Relaxed structures from a DFT study of interstitial H in amorphous In-Ga-Zn oxide (In:Ga:Zn = 2:3:1)

They can include metastable forms and reference structures, such as a clean host or a free molecule. Learned potentials proposed many of the starting structures, and made any amorphous part.

A periodic cell (Ga36HIn24O102Zn12, charge -1), relaxed in HSE06:
175
Lattice="13.0269 0 0 0 13.0269 0 0 0 13.0269" pbc="T T T"
O 9.58 1.778 0
O 0.681 0.519 0.065
O 6.551 6.4 0.126
Ga 9.534 8.79 0.21
Ga 3.829 9.662 0.174
O 11.241 9.636 0.41
O 5.45 10.61 0.529
Ga 9.871 0.088 0.586
O 3.225 7.932 0.559
O 3.165 0.116 0.681
Ga 1.852 11.865 0.86
O 8.317 12.214 0.943
Ga 4.742 12.292 1.076
O 6.702 2.377 1.219
In 10.101 3.485 1.226
O 2.09 3.173 1.308
In 4.112 3.835 1.29
Zn 6.792 9.3 1.281
Ga 12.698 4.762 1.445
O 0.634 6.362 1.38
O 12.1 2.925 1.472
H 7.636 2.35 1.557
O 3.285 10.87 1.821
In 12.688 0.918 1.879
O 9.324 8.228 1.936
Ga 6.592 6.277 1.959
O 0.379 11.737 1.963
O 10.751 0.315 2.212
O 10.894 5.26 2.167
In 12.322 9.988 2.221
Zn 3.87 7.315 2.255
O 5.871 7.958 2.405
O 8.176 5.607 2.517
O 5.738 12.969 2.508
Ga 7.406 12.071 2.57
Ga 5.447 1.928 2.684
O 8.842 2.707 2.662
O 5.329 5.099 2.66
Ga 9.728 6.597 2.809
O 0.86 8.95 3.031
O 7.424 10.202 2.991
Ga 1.661 3.044 3.086
O 2.869 5.883 3.064
O 0.465 4.418 3.274
O 1.031 1.325 3.37
In 1.031 6.839 3.415
O 10.741 10.272 3.523
In 2.596 10.184 3.605
Ga 9.066 9.411 3.668
In 9.735 1.229 3.941
O 3.578 8.388 3.875
O 8.218 12.843 3.95
In 7.912 4.035 4.017
Zn 5.551 9.206 4.033
Ga 4.095 4.971 4.074
O 12.139 6.615 4.097
O 6.098 2.784 4.224
O 3.099 3.378 4.292
In 11.732 4.54 4.335
O 9.506 7.686 4.339
O 4.59 10.791 4.632
O 11.255 2.452 4.687
O 9.763 4.84 4.899
O 1.518 11.171 4.979
In 1.13 0.174 5.112
Zn 11.403 7.951 5.143
O 3.31 0.488 5.233
Zn 11.18 11.201 5.172
O 7.162 5.489 5.281
O 8.504 2.34 5.501
O 8.676 10.124 5.479
O 1.612 7.088 5.577
Ga 3.405 7.666 5.6
Ga 4.607 12.287 5.627
Ga 3.13 2.242 5.744
O 4.316 5.835 5.681
O 10.004 12.718 5.814
Zn 8.986 6.358 5.92
O 5.28 8.242 5.904
In 8.017 12.118 5.945
O 6.178 0.122 6.037
O 12.488 12.493 6.018
O 11.994 9.576 6.09
O 1.361 1.993 6.225
In 6.561 2.17 6.179
Ga 6.201 6.61 6.31
In 10.174 3.191 6.391
O 12.159 4.369 6.637
In 0.981 10.023 6.632
O 2.922 9.171 6.688
O 10.675 7.166 6.803
O 4.5 2.68 6.912
O 7.731 7.503 6.964
Ga 7.948 9.269 6.973
Ga 11.204 0.134 7.145
O 1.992 4.502 7.076
Ga 4.711 9.68 7.138
Ga 0.555 3.331 7.182
Ga 1.473 6.268 7.205
O 6.498 10.395 7.168
O 4.241 11.587 7.406
In 4.03 4.804 7.681
O 11.021 1.821 7.75
O 9.446 4.649 7.755
O 5.873 5.748 7.938
In 11.042 8.866 7.935
O 1.251 11.612 7.989
O 3.081 6.685 8.058
O 8.114 12.585 8.107
O 7.098 2.749 8.154
In 11.256 5.73 8.191
O 9.168 9.64 8.343
O 0.179 6.705 8.387
Zn 6.169 11.85 8.519
O 11.201 11.934 8.598
Ga 2.927 12.096 8.593
O 2.872 0.942 8.712
Ga 4.497 1.901 8.711
O 12.909 9.444 8.661
O 0.421 2.868 8.948
Ga 8.211 4.015 8.93
O 4.808 8.896 8.863
O 5.609 0.593 9.2
Ga 12.891 11.491 9.222
O 4.157 3.56 9.376
In 7.613 1.142 9.546
Zn 11.188 2.617 9.502
Ga 3.59 7.667 9.513
In 9.261 11.446 9.489
Ga 6.376 6.384 9.578
O 10.775 7.416 9.577
Ga 1.442 1.544 9.696
Ga 0.338 7.947 9.76
O 9.222 2.684 9.884
O 11.533 4.695 9.978
O 0.349 0.121 10.126
O 7.188 7.951 10.126
O 7.627 5.205 10.205
O 2.095 8.5 10.227
O 6.701 10.879 10.227
O 3.111 11.331 10.179
Zn 9.128 8.324 10.264
O 4.662 6.375 10.403
Ga 5.899 9.277 10.36
O 10.09 10.058 10.859
Ga 1.913 10.253 10.916
O 0.041 10.679 10.934
O 8.534 12.792 10.905
O 1.744 5.351 10.996
In 0.204 3.895 11.056
O 11.915 2.214 11.245
O 1.912 2.513 11.212
In 3.488 4.213 11.194
O 7.112 2.338 11.299
In 11.255 6.272 11.448
O 12.969 7.521 11.489
Ga 12.489 0.579 11.716
Ga 8.856 2.786 11.7
O 4.69 8.837 11.662
Ga 11.478 10.611 11.9
Zn 8.071 5.848 12.135
O 9.548 7.294 12.101
In 7.252 11.606 12.162
Zn 4.832 6.935 12.386
O 11.186 12.413 12.386
O 4.397 2.73 12.47
O 9.243 4.372 12.531
Ga 5.977 1.795 12.585
O 12.324 4.925 12.631
O 5.779 0.002 12.655
In 1.636 6.63 12.665
O 2.182 10.432 12.683
O 7.967 9.647 12.824
O 3.661 5.381 12.944
Zn 2.397 1.728 12.982
